Relaxed point defects in Mo4Ni6SiAl (R-3m)

Each is one defect in a periodic cell, named by the atoms that it adds and removes. Nearby atoms may have rearranged, and its site needn't be the most stable one. Unless it was free, the lattice is the bulk crystal's, which may come from another functional.

One Mo vacancy (Al4Mo15Ni24Si4, net moment 5.5 μB), relaxed in r2SCAN:
47
Lattice="-4.7277 -2.7295 7.5642 0 5.459 7.5642 -4.7277 2.7295 -7.5642" pbc="T T T"
Al -6.927 1.46 -3.882
Al -2.4 1.386 -3.78
Al -4.728 5.418 -3.78
Ni -4.703 2.744 -3.283
Ni -5.906 0.689 -1.893
Ni -3.563 0.691 -1.865
Ni -1.18 0.679 -1.88
Ni -7.084 2.73 -1.893
Ni -2.373 2.733 -1.863
Ni -5.911 4.758 -1.865
Ni -3.547 4.767 -1.863
Mo -4.728 2.73 -0.49
Mo -7.111 1.354 0.485
Mo -2.393 1.362 0.49
Mo -4.744 5.436 0.49
Ni -3.508 -0.661 1.844
Ni -7.055 5.482 1.844
Ni -4.735 1.35 1.853
Ni -0.099 1.27 1.898
Ni -5.926 3.413 1.853
Ni -3.548 3.411 1.855
Ni -1.189 3.403 1.862
Ni -2.376 5.458 1.862
Ni -3.677 7.468 1.898
Mo -7.112 1.353 3.284
Mo -2.378 1.418 3.294
Mo -4.689 5.421 3.294
Al -4.758 2.712 3.777
Mo -4.716 -0.018 4.232
Mo -7.102 4.114 4.232
Mo -2.391 4.079 4.245
Ni -5.923 2.04 5.701
Ni -3.549 2.033 5.696
Ni -4.742 4.099 5.696
Ni -0.002 4.098 5.684
Mo -4.723 -0.028 7.093
Mo -7.113 4.113 7.093
Mo -2.379 4.086 7.051
Si -7.078 1.373 7.567
Si -2.385 1.354 7.56
Si -4.748 5.446 7.56
Si -0.071 5.418 7.591
Mo -4.717 2.736 8.046
Ni -3.556 0.662 9.427
Ni -5.932 4.779 9.427
Mo -4.696 2.748 10.864
Ni -3.546 3.412 13.227

One Ni vacancy (Al4Mo16Ni23Si4, net moment 8.4 μB), relaxed in r2SCAN:
47
Lattice="-4.7277 -2.7295 7.5642 0 5.459 7.5642 -4.7277 2.7295 -7.5642" pbc="T T T"
Mo -4.73 2.698 -3.313
Ni -8.281 0.676 -1.858
Ni -5.906 0.68 -1.861
Ni -3.552 0.687 -1.861
Ni -1.18 0.69 -1.859
Ni -7.09 2.739 -1.858
Ni -2.437 2.794 -1.889
Ni -5.875 4.755 -1.837
Mo -4.736 2.735 -0.479
Si -2.43 4.132 -0.047
Mo -7.086 1.362 0.478
Mo -2.356 1.382 0.467
Mo -4.733 5.462 0.482
Ni -4.719 1.359 1.86
Ni -5.912 3.415 1.862
Ni -3.534 3.414 1.864
Mo -7.059 1.346 3.268
Mo -2.345 1.375 3.32
Mo -4.737 5.464 3.309
Al -2.377 -1.357 3.782
Al -4.718 2.73 3.784
Al -2.36 6.815 3.784
Al -9.365 2.678 3.864
Mo -4.734 0.004 4.262
Mo -7.065 4.112 4.252
Mo -2.334 4.077 4.263
Ni -3.551 2.042 5.705
Ni -6.002 2.079 5.676
Ni -9.419 4.075 5.727
Ni -4.735 4.097 5.704
Mo -4.753 0.014 7.087
Mo -7.1 4.099 7.085
Mo -2.355 4.089 7.081
Si -4.727 -2.72 7.57
Si -2.372 1.36 7.57
Si -4.72 5.454 7.562
Mo -4.738 2.714 8.031
Ni -4.727 -1.367 9.441
Ni -5.911 0.683 9.439
Ni -3.543 0.683 9.441
Ni -7.087 2.718 9.428
Ni -2.368 2.724 9.423
Ni -8.277 4.777 9.427
Ni -5.901 4.772 9.424
Ni -3.551 4.779 9.423
Ni -1.179 4.784 9.423
Mo -4.727 2.708 10.885

One Al vacancy (Al3Mo16Ni24Si4, net moment 8 μB), relaxed in r2SCAN:
47
Lattice="-4.7277 -2.7295 7.5642 0 5.459 7.5642 -4.7277 2.7295 -7.5642" pbc="T T T"
Al -2.364 1.365 -3.782
Mo -4.728 2.73 -3.296
Ni -8.279 0.679 -1.872
Ni -1.177 0.679 -1.872
Ni -4.728 6.83 -1.872
Mo -4.728 2.73 -0.468
Si -4.728 0 0
Si 0 0 0
Si -2.364 4.094 0
Mo -7.089 1.366 0.474
Mo -2.367 1.366 0.474
Mo -4.728 5.456 0.474
Ni -5.903 -0.669 1.868
Ni -3.552 -0.669 1.868
Ni -8.258 3.411 1.868
Ni -1.197 3.411 1.868
Ni -7.083 5.447 1.868
Ni -2.372 5.447 1.868
Ni -4.728 1.384 1.965
Ni -5.893 3.402 1.965
Ni -3.563 3.402 1.965
Mo -7.059 1.383 3.304
Mo -2.396 1.383 3.304
Mo -4.728 5.422 3.304
Al -2.364 -1.365 3.782
Al 0 2.73 3.782
Mo -4.728 0.037 4.26
Mo -7.059 4.076 4.26
Mo -2.396 4.076 4.26
Ni -5.893 2.057 5.599
Ni -3.563 2.057 5.599
Ni -4.728 4.075 5.599
Ni -7.083 0.012 5.696
Ni -2.372 0.012 5.696
Ni -8.258 2.048 5.696
Ni -1.197 2.048 5.696
Ni -5.903 6.128 5.696
Ni -3.552 6.128 5.696
Mo -4.728 0.003 7.09
Mo -7.089 4.093 7.09
Mo -2.367 4.093 7.09
Si -2.364 1.365 7.564
Mo -4.728 2.73 8.032
Ni -4.728 -1.371 9.436
Ni -8.279 4.78 9.436
Ni -1.177 4.78 9.436
Mo -4.728 2.73 10.86

One Si vacancy (Al4Mo16Ni24Si3, net moment 8.1 μB), relaxed in r2SCAN:
47
Lattice="-4.7277 -2.7295 7.5642 0 5.459 7.5642 -4.7277 2.7295 -7.5642" pbc="T T T"
Al -2.364 1.365 -3.782
Mo -4.728 2.73 -3.297
Ni -5.914 0.675 -1.852
Ni -3.541 0.675 -1.852
Ni -7.1 2.729 -1.852
Ni -2.355 2.729 -1.852
Ni -5.914 4.784 -1.852
Ni -3.541 4.784 -1.852
Ni -8.298 0.668 -1.767
Ni -1.157 0.668 -1.767
Ni -4.728 6.853 -1.767
Mo -4.728 2.73 -0.489
Si -4.728 0 0
Si -2.364 4.094 0
Mo -7.095 1.363 0.49
Mo -2.36 1.363 0.49
Mo -4.728 5.463 0.49
Ni -4.728 1.359 1.857
Ni -5.915 3.415 1.857
Ni -3.541 3.415 1.857
Mo -7.094 1.363 3.315
Mo -2.362 1.363 3.315
Mo -4.728 5.462 3.315
Al -2.364 -1.365 3.782
Al -4.728 2.73 3.782
Al 0 2.73 3.782
Mo -4.728 -0.003 4.249
Mo -7.094 4.096 4.249
Mo -2.362 4.096 4.249
Ni -5.915 2.044 5.707
Ni -3.541 2.044 5.707
Ni -4.728 4.1 5.707
Mo -4.728 -0.004 7.075
Mo -7.095 4.096 7.075
Mo -2.36 4.096 7.075
Si -2.364 1.365 7.564
Mo -4.728 2.73 8.053
Ni -4.728 -1.394 9.331
Ni -8.298 4.791 9.331
Ni -1.157 4.791 9.331
Ni -5.914 0.675 9.417
Ni -3.541 0.675 9.417
Ni -7.1 2.73 9.417
Ni -2.355 2.73 9.417
Ni -5.914 4.784 9.417
Ni -3.541 4.784 9.417
Mo -4.728 2.73 10.861
